Relaxed point defects in K3Sr5Ge4Ta4O24 (P-43m)

Each is one defect in a periodic cell, named by the atoms that it adds and removes. Nearby atoms may have rearranged, and its site needn't be the most stable one. Unless it was free, the lattice is the bulk crystal's, which may come from another functional.

One O vacancy (Ge8K6O47Sr10Ta8, net moment 2 μB), relaxed in r2SCAN:
79
Lattice="7.7933 7.7933 0 7.7933 0 7.7933 -15.5865 -15.5865 -15.5865" pbc="T T T"
Sr -15.53 -15.53 -15.538
K -11.74 -11.74 -15.54
O -9.718 -9.718 -15.525
O -7.834 -9.707 -13.656
O -9.742 -11.644 -13.627
Ge -9.743 -9.743 -13.633
O -5.875 -7.751 -13.555
O -11.736 -13.645 -13.531
Ge -5.85 -5.85 -12.893
O -9.737 -9.737 -11.71
O -9.708 -13.647 -11.646
Sr -11.61 -11.61 -11.632
O -5.846 -9.768 -11.64
Sr -7.881 -7.881 -11.638
Ta -5.834 -5.834 -9.974
O -5.846 -11.643 -9.774
Ge -9.736 -13.637 -9.737
Ge -5.844 -9.751 -9.731
O -3.932 -9.751 -9.713
O -7.767 -9.728 -9.693
O -5.884 -7.894 -9.689
O -1.908 -7.764 -9.683
O -3.789 -5.853 -9.724
O -1.933 -3.93 -9.721
Ta -1.964 -1.964 -9.686
O -5.881 -9.782 -7.811
Sr -7.746 -7.746 -7.809
Sr -3.968 -7.709 -7.839
O -1.838 -5.863 -7.809
K -3.929 -3.929 -7.808
Sr -7.699 -11.77 -7.721
O -5.892 -5.892 -7.749
O -1.926 -1.926 -7.728
O -5.876 -7.779 -5.888
O -1.914 -7.834 -5.862
O -3.916 -5.851 -5.873
Ge -5.844 -5.844 -5.89
O -0.042 -1.924 -5.862
O -3.851 -9.742 -5.834
O 0.043 -5.875 -5.761
Ta -1.946 -5.831 -5.809
O -1.944 -3.852 -5.831
Ta 1.969 -1.981 -5.81
Ge -1.946 -1.946 -5.825
O 1.942 -3.943 -5.738
O 1.949 1.949 -4.018
O -1.943 -1.943 -3.913
O 1.94 -1.915 -3.853
Sr 0.015 0.015 -3.902
K 3.891 0.004 -3.9
Sr 3.883 3.883 -3.895
O -1.975 -5.846 -3.847
K -0.057 -3.834 -3.849
O 1.914 -0.05 -1.98
O 3.943 1.947 -1.981
Ta 1.959 1.959 -1.971
O -0.101 -5.884 -1.896
O 1.94 -3.789 -1.931
O 0.03 -1.908 -1.89
Ge 1.95 -1.943 -1.944
O 3.864 -1.933 -1.928
O 5.859 0.027 -1.9
Ge 5.836 1.949 -1.938
O 5.835 3.861 -1.92
Ta 5.833 5.833 -1.911
O 1.894 1.894 -0.109
Sr 0.084 -3.968 -0.045
O 1.931 -1.838 -0.016
O 5.805 1.912 -0.018
Sr 3.816 0.094 0.072
O 1.943 -3.916 1.92
O 5.869 -0.042 1.931
O 7.808 1.917 1.905
O 3.941 -1.944 1.962
Ta 5.812 1.969 1.983
Ta 9.756 5.848 1.984
K 3.959 -0.057 3.944
K 7.797 3.891 3.893
O 7.743 1.914 5.813
